Relaxed structures from a DFT study of Si on Mo's site at the 1/2⟨111⟩ 71° mixed dislocation in Mo (Im-3m)

They can include metastable forms and reference structures, such as a clean host or a free molecule. Learned potentials proposed many of the starting structures, and made any amorphous part.

The defect in the dipole's cell (Mo608Si), relaxed in PBEsol with the first 411 atoms held:
609
Lattice="37.2058 0 -0.4518 1.2365 31.0146 0.4354 0 0 8.1315" pbc="T T T"
Mo 25.064 1.937 -0.149
Mo 32.927 1.933 -0.083
Mo 28.993 4.07 -0.117
Mo 36.82 4.25 -0.085
Mo 21.181 4.267 -0.144
Mo 25.13 6.333 -0.12
Mo 32.86 6.316 -0.112
Mo 17.371 6.608 -0.111
Mo 28.992 8.49 -0.117
Mo 36.648 8.634 -0.127
Mo 21.357 8.67 -0.1
Mo 13.905 9.036 0.001
Mo 17.725 11.089 -0.047
Mo 14.124 13.567 0.037
Mo 17.855 15.637 0.018
Mo 10.41 11.468 0.111
Mo 10.399 15.875 0.106
Mo 6.924 9.01 0.228
Mo 6.688 13.537 0.182
Mo 22.271 30.952 0.219
Mo 3.434 6.584 0.337
Mo 3.089 11.046 0.273
Mo 30.23 30.675 0.32
Mo 3.693 2.279 0.429
Mo 7.634 4.643 0.438
Mo 38.205 30.953 0.424
Mo 7.77 0.3 0.521
Mo 15.705 0.194 0.643
Mo 11.747 2.535 0.604
Mo 19.779 2.158 0.719
Mo 15.888 4.507 0.737
Mo 11.963 6.821 0.708
Mo 27.685 1.873 0.775
Mo 35.569 2.031 0.842
Mo 31.592 4.093 0.797
Mo 23.794 4.17 0.767
Mo 27.705 6.286 0.785
Mo 35.445 6.386 0.794
Mo 19.969 6.503 0.786
Mo 31.546 8.502 0.784
Mo 23.896 8.584 0.795
Mo 16.336 8.886 0.841
Mo 20.198 10.967 0.831
Mo 16.582 13.432 0.902
Mo 5.072 28.987 0.946
Mo 9.275 9.206 1.041
Mo 12.848 11.391 0.952
Mo 9.16 13.642 1.036
Mo 12.898 15.846 0.98
Mo 16.654 17.957 0.961
Mo 9.136 18.08 1.014
Mo 5.331 20.204 1.024
Mo 12.914 20.298 0.997
Mo 16.745 22.435 0.993
Mo 9.094 22.517 1.004
Mo 5.196 24.632 0.994
Mo 12.935 24.733 1.003
Mo 16.847 26.849 1.021
Mo 9.049 26.926 0.991
Mo 12.955 29.146 1.013
Mo 5.542 11.198 1.137
Mo 5.418 15.718 1.07
Mo 20.862 28.861 1.069
Mo 24.936 30.825 1.146
Mo 6.079 6.699 1.244
Mo 1.978 8.735 1.219
Mo 2.253 4.361 1.279
Mo 32.871 30.719 1.268
Mo 2.436 0.066 1.365
Mo 6.379 2.417 1.367
Mo 36.948 28.74 1.36
Mo 10.411 0.344 1.469
Mo 10.405 4.759 1.465
Mo 18.37 0.067 1.57
Mo 22.428 2.039 1.639
Mo 14.434 2.425 1.569
Mo 30.302 1.872 1.702
Mo 26.396 4.1 1.68
Mo 34.199 4.157 1.712
Mo 18.549 4.379 1.656
Mo 30.28 6.28 1.691
Mo 22.553 6.41 1.687
Mo 14.726 6.717 1.691
Mo 26.442 8.519 1.693
Mo 34.1 8.553 1.686
Mo 18.83 8.77 1.719
Mo 22.694 10.862 1.719
Mo 15.277 11.234 1.798
Mo 19.039 13.299 1.776
Mo 19.135 17.845 1.843
Mo 11.562 9.219 1.891
Mo 11.65 13.653 1.893
Mo 7.902 15.827 1.942
Mo 15.384 15.757 1.855
Mo 11.649 18.09 1.903
Mo 15.437 20.244 1.889
Mo 7.852 20.278 1.916
Mo 19.283 22.349 1.888
Mo 3.993 22.384 1.915
Mo 11.648 22.529 1.905
Mo 7.78 24.703 1.9
Mo 15.511 24.686 1.909
Mo 3.821 26.769 1.873
Mo 19.46 26.752 1.932
Mo 11.648 26.949 1.905
Mo 7.714 29.086 1.871
Mo 15.577 29.082 1.937
Mo 7.973 11.368 1.982
Mo 4.231 13.387 2.03
Mo 4.138 17.908 1.959
Mo 23.527 28.731 1.992
Mo 0.83 6.478 2.149
Mo 4.482 8.855 2.097
Mo 0.609 10.919 2.105
Mo 27.591 30.718 2.084
Mo 1.02 2.149 2.216
Mo 4.919 4.491 2.198
Mo 8.834 6.815 2.218
Mo 35.532 30.827 2.206
Mo 5.109 0.192 2.293
Mo 9.07 2.532 2.331
Mo 13.05 0.301 2.416
Mo 17.114 2.289 2.507
Mo 13.177 4.653 2.495
Mo 25.064 1.937 2.562
Mo 32.927 1.933 2.628
Mo 28.993 4.07 2.593
Mo 36.82 4.25 2.625
Mo 21.181 4.267 2.567
Mo 25.13 6.333 2.59
Mo 32.86 6.316 2.599
Mo 17.371 6.608 2.6
Mo 28.992 8.49 2.594
Mo 36.648 8.634 2.584
Mo 21.357 8.67 2.61
Mo 13.905 9.036 2.712
Mo 17.725 11.089 2.663
Mo 14.124 13.567 2.748
Mo 17.855 15.637 2.729
Mo 2.414 28.87 2.735
Mo 10.41 11.467 2.822
Mo 10.399 15.875 2.816
Mo 6.629 18.014 2.839
Mo 14.158 18.044 2.789
Mo 17.947 20.157 2.78
Mo 10.383 20.311 2.812
Mo 6.541 22.465 2.813
Mo 14.199 22.5 2.805
Mo 18.088 24.609 2.811
Mo 10.36 24.739 2.807
Mo 6.441 26.862 2.786
Mo 14.244 26.919 2.819
Mo 10.339 29.147 2.796
Mo 6.924 9.01 2.939
Mo 6.688 13.537 2.893
Mo 18.212 28.98 2.86
Mo 22.271 30.952 2.93
Mo 3.434 6.584 3.047
Mo 3.089 11.046 2.983
Mo 30.23 30.675 3.031
Mo 3.693 2.279 3.139
Mo 7.634 4.643 3.148
Mo 38.205 30.953 3.135
Mo 7.77 0.3 3.232
Mo 11.747 2.535 3.315
Mo 15.705 0.194 3.353
Mo 19.779 2.158 3.43
Mo 15.888 4.507 3.448
Mo 11.963 6.821 3.419
Mo 27.685 1.873 3.485
Mo 31.592 4.093 3.508
Mo 23.794 4.17 3.477
Mo 27.705 6.286 3.495
Mo 35.445 6.386 3.505
Mo 19.969 6.503 3.497
Mo 31.546 8.502 3.495
Mo 23.896 8.584 3.505
Mo 20.198 10.967 3.542
Mo 35.569 2.031 3.553
Mo 16.336 8.886 3.552
Mo 16.582 13.432 3.612
Mo 12.848 11.391 3.662
Mo 9.16 13.642 3.746
Mo 12.898 15.846 3.691
Mo 16.654 17.957 3.672
Mo 9.136 18.08 3.725
Mo 5.331 20.204 3.735
Mo 12.914 20.298 3.707
Mo 16.745 22.435 3.704
Mo 9.094 22.517 3.714
Mo 5.196 24.632 3.704
Mo 12.935 24.733 3.714
Mo 16.847 26.849 3.732
Mo 9.049 26.926 3.701
Mo 5.072 28.987 3.657
Mo 12.955 29.146 3.724
Mo 9.274 9.205 3.752
Mo 5.542 11.198 3.848
Mo 5.418 15.718 3.78
Mo 20.862 28.861 3.78
Mo 1.978 8.735 3.929
Mo 24.936 30.825 3.857
Mo 2.253 4.361 3.99
Mo 6.079 6.699 3.954
Mo 32.871 30.719 3.978
Mo 2.436 0.066 4.075
Mo 6.379 2.417 4.078
Mo 36.948 28.74 4.071
Mo 10.411 0.344 4.179
Mo 10.405 4.759 4.176
Mo 18.37 0.067 4.28
Mo 22.428 2.039 4.349
Mo 14.434 2.425 4.279
Mo 30.302 1.872 4.413
Mo 26.396 4.1 4.39
Mo 34.199 4.157 4.423
Mo 18.549 4.379 4.367
Mo 30.28 6.28 4.402
Mo 22.553 6.41 4.398
Mo 14.726 6.717 4.402
Mo 26.442 8.519 4.404
Mo 34.1 8.553 4.396
Mo 18.83 8.77 4.429
Mo 22.694 10.862 4.429
Mo 15.277 11.234 4.509
Mo 19.039 13.299 4.487
Mo 11.562 9.219 4.602
Mo 11.65 13.653 4.603
Mo 15.384 15.757 4.565
Mo 19.135 17.845 4.553
Mo 11.649 18.09 4.613
Mo 15.437 20.244 4.6
Mo 7.852 20.278 4.627
Mo 19.283 22.349 4.599
Mo 3.993 22.384 4.626
Mo 11.648 22.529 4.616
Mo 7.78 24.703 4.61
Mo 15.511 24.686 4.619
Mo 3.821 26.769 4.584
Mo 19.46 26.752 4.642
Mo 11.648 26.949 4.616
Mo 7.714 29.086 4.581
Mo 15.577 29.082 4.647
Mo 7.973 11.368 4.693
Mo 4.231 13.387 4.741
Mo 7.902 15.827 4.653
Mo 4.138 17.908 4.669
Mo 23.527 28.731 4.703
Mo 4.482 8.855 4.808
Mo 0.609 10.919 4.816
Mo 27.591 30.718 4.794
Mo 1.02 2.149 4.926
Mo 4.919 4.491 4.909
Mo 0.83 6.478 4.86
Mo 8.834 6.815 4.928
Mo 35.532 30.827 4.917
Mo 5.109 0.192 5.004
Mo 9.07 2.532 5.041
Mo 13.05 0.301 5.126
Mo 17.114 2.289 5.218
Mo 13.177 4.653 5.205
Mo 25.064 1.937 5.272
Mo 32.927 1.933 5.338
Mo 28.993 4.07 5.304
Mo 36.82 4.25 5.336
Mo 21.181 4.267 5.277
Mo 25.13 6.333 5.301
Mo 32.86 6.316 5.309
Mo 17.371 6.608 5.31
Mo 28.992 8.49 5.304
Mo 36.648 8.634 5.294
Mo 21.357 8.67 5.321
Mo 13.905 9.036 5.422
Mo 17.725 11.089 5.374
Mo 17.855 15.637 5.439
Mo 2.414 28.87 5.445
Mo 10.41 11.467 5.532
Mo 14.124 13.567 5.459
Mo 10.399 15.875 5.527
Mo 14.158 18.044 5.5
Mo 17.947 20.157 5.49
Mo 10.383 20.311 5.522
Mo 6.541 22.465 5.524
Mo 14.199 22.5 5.516
Mo 18.088 24.609 5.522
Mo 10.36 24.739 5.518
Mo 6.441 26.862 5.497
Mo 14.244 26.919 5.529
Mo 10.339 29.147 5.507
Mo 6.924 9.01 5.649
Mo 6.688 13.537 5.603
Mo 6.629 18.014 5.55
Mo 18.212 28.98 5.57
Mo 22.271 30.952 5.64
Mo 3.089 11.046 5.694
Mo 30.23 30.675 5.741
Mo 3.693 2.279 5.85
Mo 3.434 6.584 5.758
Mo 38.205 30.953 5.845
Mo 7.77 0.3 5.942
Mo 7.634 4.642 5.859
Mo 11.747 2.535 6.025
Mo 15.705 0.194 6.064
Mo 19.779 2.158 6.14
Mo 11.963 6.821 6.129
Mo 27.685 1.873 6.196
Mo 31.592 4.093 6.218
Mo 23.794 4.17 6.188
Mo 15.888 4.507 6.158
Mo 27.705 6.286 6.206
Mo 35.445 6.386 6.215
Mo 19.969 6.503 6.207
Mo 31.546 8.502 6.205
Mo 23.896 8.584 6.216
Mo 35.569 2.031 6.263
Mo 16.336 8.886 6.262
Mo 20.198 10.967 6.252
Mo 16.582 13.432 6.323
Mo 12.848 11.39 6.373
Mo 12.898 15.846 6.401
Mo 16.654 17.957 6.382
Mo 9.136 18.08 6.435
Mo 5.331 20.204 6.445
Mo 12.914 20.298 6.418
Mo 16.745 22.435 6.415
Mo 9.094 22.517 6.425
Mo 5.196 24.632 6.415
Mo 12.935 24.733 6.424
Mo 16.847 26.849 6.442
Mo 9.049 26.926 6.412
Mo 5.072 28.987 6.367
Mo 12.955 29.146 6.434
Mo 9.274 9.206 6.463
Mo 9.16 13.642 6.457
Mo 5.418 15.718 6.491
Mo 20.862 28.861 6.49
Mo 1.978 8.735 6.64
Mo 5.542 11.198 6.558
Mo 24.936 30.826 6.567
Mo 2.253 4.361 6.7
Mo 6.079 6.699 6.665
Mo 32.871 30.719 6.689
Mo 2.436 0.066 6.786
Mo 6.379 2.417 6.789
Mo 36.948 28.74 6.781
Mo 10.411 0.344 6.89
Mo 10.405 4.758 6.887
Mo 18.37 0.067 6.991
Mo 14.434 2.425 6.99
Mo 30.302 1.872 7.124
Mo 22.428 2.039 7.06
Mo 26.396 4.1 7.101
Mo 34.199 4.157 7.134
Mo 18.549 4.379 7.078
Mo 30.28 6.28 7.113
Mo 22.553 6.41 7.109
Mo 14.726 6.717 7.113
Mo 26.442 8.519 7.115
Mo 34.1 8.553 7.107
Mo 18.83 8.77 7.14
Mo 22.694 10.862 7.14
Mo 15.277 11.234 7.22
Mo 19.039 13.299 7.198
Mo 11.562 9.219 7.313
Mo 11.65 13.653 7.314
Mo 15.384 15.757 7.276
Mo 19.135 17.845 7.264
Mo 11.649 18.09 7.324
Mo 15.437 20.244 7.311
Mo 7.852 20.278 7.338
Mo 19.283 22.349 7.31
Mo 3.993 22.384 7.337
Mo 11.648 22.529 7.327
Mo 7.78 24.703 7.321
Mo 15.511 24.686 7.33
Mo 3.821 26.769 7.295
Mo 11.648 26.949 7.327
Mo 7.714 29.086 7.292
Mo 7.973 11.368 7.404
Mo 7.902 15.827 7.364
Mo 4.138 17.908 7.38
Mo 19.46 26.752 7.353
Mo 23.527 28.731 7.413
Mo 15.577 29.082 7.358
Mo 4.482 8.855 7.519
Mo 0.609 10.919 7.527
Mo 4.231 13.387 7.452
Mo 27.591 30.718 7.504
Mo 1.02 2.149 7.637
Mo 4.919 4.491 7.62
Mo 0.83 6.478 7.571
Mo 8.834 6.815 7.639
Mo 35.532 30.827 7.627
Mo 5.109 0.192 7.715
Mo 13.05 0.301 7.837
Mo 9.07 2.532 7.752
Mo 17.114 2.289 7.929
Mo 13.177 4.653 7.916
Mo 14.158 18.044 8.211
Mo 17.947 20.157 8.201
Mo 10.383 20.311 8.233
Mo 6.541 22.465 8.235
Mo 14.199 22.5 8.227
Mo 18.088 24.609 8.233
Mo 10.36 24.739 8.229
Mo 6.441 26.862 8.208
Mo 14.244 26.919 8.24
Mo 2.414 28.87 8.156
Mo 10.339 29.147 8.218
Mo 6.629 18.014 8.261
Mo 18.212 28.98 8.281
Mo 36.502 13.112 -0.171
Mo 32.735 15.196 -0.153
Mo 32.788 10.742 -0.128
Mo 25.203 10.775 -0.1
Mo 28.991 12.933 -0.114
Mo 21.507 13.175 -0.054
Mo 25.262 15.266 -0.066
Mo 21.605 17.722 0.012
Mo 25.375 19.787 -0.009
Mo 21.814 22.248 0.07
Mo 25.914 24.301 0.094
Mo 22.093 26.639 0.132
Mo 2.948 15.582 0.201
Mo 26.208 28.594 0.219
Mo 30.236 26.249 0.322
Mo 34.259 28.6 0.422
Mo 34.561 24.318 0.547
Mo 35.219 15.304 0.718
Mo 31.469 17.404 0.738
Mo 35.095 19.821 0.656
Mo 31.35 21.781 0.732
Mo 27.727 10.722 0.792
Mo 35.309 10.816 0.764
Mo 31.504 12.942 0.774
Mo 23.989 13.064 0.828
Mo 27.746 15.178 0.809
Mo 27.828 19.626 0.815
Mo 20.321 15.51 0.894
Mo 24.065 17.589 0.887
Mo 24.31 22.133 0.948
Mo 20.446 20.052 0.957
Mo 1.456 22.282 1.023
Mo 20.672 24.515 1.002
Mo 24.754 26.513 1.05
Mo 1.183 26.657 0.961
Mo 1.663 17.776 1.083
Mo 28.66 24.187 1.07
Mo 1.771 13.243 1.158
Mo 28.895 28.48 1.184
Mo 33.004 26.372 1.353
Mo 37.55 19.973 1.52
Mo 37.205 24.433 1.454
Mo 37.688 15.44 1.59
Mo 33.948 17.484 1.61
Mo 33.703 22.011 1.559
Mo 30.257 10.71 1.688
Mo 26.482 12.974 1.714
Mo 34.009 13.008 1.659
Mo 30.24 15.147 1.684
Mo 30.233 19.546 1.684
Mo 22.788 15.384 1.771
Mo 26.523 17.455 1.752
Mo 22.923 19.931 1.834
Mo 26.742 21.987 1.789
Mo 23.271 24.41 1.899
Mo 27.464 26.366 2.003
Mo 31.569 28.484 2.168
Mo 31.818 24.184 2.279
Mo 35.723 26.528 2.301
Mo 36.151 22.161 2.402
Mo 36.504 13.111 2.538
Mo 36.404 17.636 2.469
Mo 32.667 19.654 2.519
Mo 32.788 10.739 2.581
Mo 25.205 10.778 2.61
Mo 28.991 12.935 2.594
Mo 32.731 15.206 2.55
Mo 25.263 15.266 2.643
Mo 28.992 17.365 2.608
Mo 29.086 21.801 2.606
Mo 21.507 13.175 2.656
Mo 21.603 17.72 2.72
Mo 25.384 19.787 2.694
Mo 2.821 20.099 2.846
Mo 21.811 22.249 2.779
Mo 25.917 24.301 2.804
Mo 2.604 24.54 2.802
Mo 22.092 26.639 2.842
Mo 2.949 15.581 2.911
Mo 26.209 28.592 2.929
Mo 30.235 26.245 3.032
Mo 34.26 28.6 3.133
Mo 34.559 24.319 3.26
Mo 35.216 15.304 3.431
Mo 35.08 19.821 3.37
Mo 27.728 10.719 3.504
Mo 35.308 10.817 3.475
Mo 31.505 12.945 3.487
Mo 23.986 13.063 3.54
Mo 27.75 15.186 3.525
Mo 31.48 17.376 3.463
Mo 27.795 19.633 3.546
Mo 31.363 21.814 3.461
Mo 20.322 15.51 3.605
Mo 24.067 17.592 3.598
Mo 20.448 20.051 3.668
Mo 24.314 22.131 3.659
Mo 1.457 22.284 3.735
Mo 20.673 24.514 3.713
Mo 1.182 26.656 3.672
Mo 1.664 17.776 3.795
Mo 28.662 24.177 3.792
Mo 24.752 26.513 3.761
Mo 1.77 13.243 3.869
Mo 28.896 28.48 3.895
Mo 33.007 26.376 4.062
Mo 37.545 19.973 4.229
Mo 37.205 24.433 4.163
Mo 37.688 15.439 4.299
Mo 33.947 17.484 4.317
Mo 33.713 22.012 4.27
Mo 30.257 10.71 4.397
Mo 26.485 12.979 4.422
Mo 34.012 13.003 4.366
Mo 30.241 15.148 4.392
Mo 30.23 19.546 4.382
Mo 22.789 15.385 4.48
Mo 26.522 17.454 4.46
Mo 22.918 19.931 4.543
Mo 26.753 21.987 4.502
Mo 23.272 24.409 4.609
Mo 27.466 26.361 4.712
Mo 31.57 28.483 4.879
Mo 31.82 24.195 4.999
Mo 35.721 26.528 5.013
Mo 36.155 22.163 5.113
Mo 36.405 17.633 5.18
Mo 32.788 10.742 5.293
Mo 25.205 10.777 5.321
Mo 28.992 12.932 5.307
Mo 36.501 13.112 5.25
Mo 32.736 15.197 5.266
Mo 29.003 17.393 5.332
Mo 32.634 19.647 5.251
Mo 29.1 21.766 5.336
Mo 21.506 13.175 5.367
Mo 25.26 15.266 5.355
Mo 21.604 17.721 5.433
Mo 25.369 19.787 5.408
Mo 21.812 22.248 5.491
Mo 25.915 24.3 5.517
Mo 2.605 24.54 5.513
Mo 2.949 15.581 5.622
Mo 2.823 20.1 5.557
Mo 22.092 26.639 5.553
Mo 26.209 28.593 5.64
Mo 30.235 26.249 5.743
Mo 34.261 28.601 5.843
Mo 34.561 24.319 5.969
Mo 35.217 15.304 6.139
Mo 35.088 19.821 6.074
Mo 27.727 10.722 6.213
Mo 35.31 10.813 6.185
Mo 31.505 12.943 6.194
Mo 23.988 13.064 6.249
Mo 27.745 15.177 6.229
Mo 31.478 17.37 6.172
Mo 31.371 21.798 6.172
Mo 20.322 15.511 6.315
Mo 24.066 17.591 6.306
Mo 27.796 19.618 6.255
Mo 20.442 20.052 6.378
Mo 24.312 22.129 6.367
Mo 1.454 22.282 6.444
Mo 20.673 24.514 6.423
Mo 1.181 26.656 6.382
Mo 1.662 17.777 6.504
Mo 28.677 24.183 6.49
Mo 24.753 26.512 6.471
Mo 1.769 13.243 6.579
Mo 28.895 28.48 6.605
Mo 33.003 26.37 6.775
Mo 37.545 19.972 6.939
Mo 37.206 24.433 6.875
Mo 37.688 15.439 7.009
Mo 33.951 17.483 7.029
Mo 33.713 22.007 6.982
Mo 30.257 10.709 7.108
Mo 26.485 12.981 7.132
Mo 34.009 13.01 7.079
Mo 30.241 15.144 7.104
Si 30.232 19.541 7.099
Mo 22.789 15.384 7.192
Mo 26.52 17.453 7.172
Mo 26.742 21.983 7.21
Mo 22.923 19.93 7.255
Mo 23.27 24.409 7.319
Mo 27.468 26.36 7.421
Mo 31.57 28.483 7.59
Mo 31.805 24.191 7.711
Mo 35.721 26.527 7.724
Mo 36.153 22.159 7.826
Mo 36.405 17.636 7.892
Mo 32.666 19.64 7.943
Mo 28.994 17.359 8.031
Mo 29.078 21.784 8.026
Mo 2.604 24.539 8.224
Mo 2.827 20.1 8.268
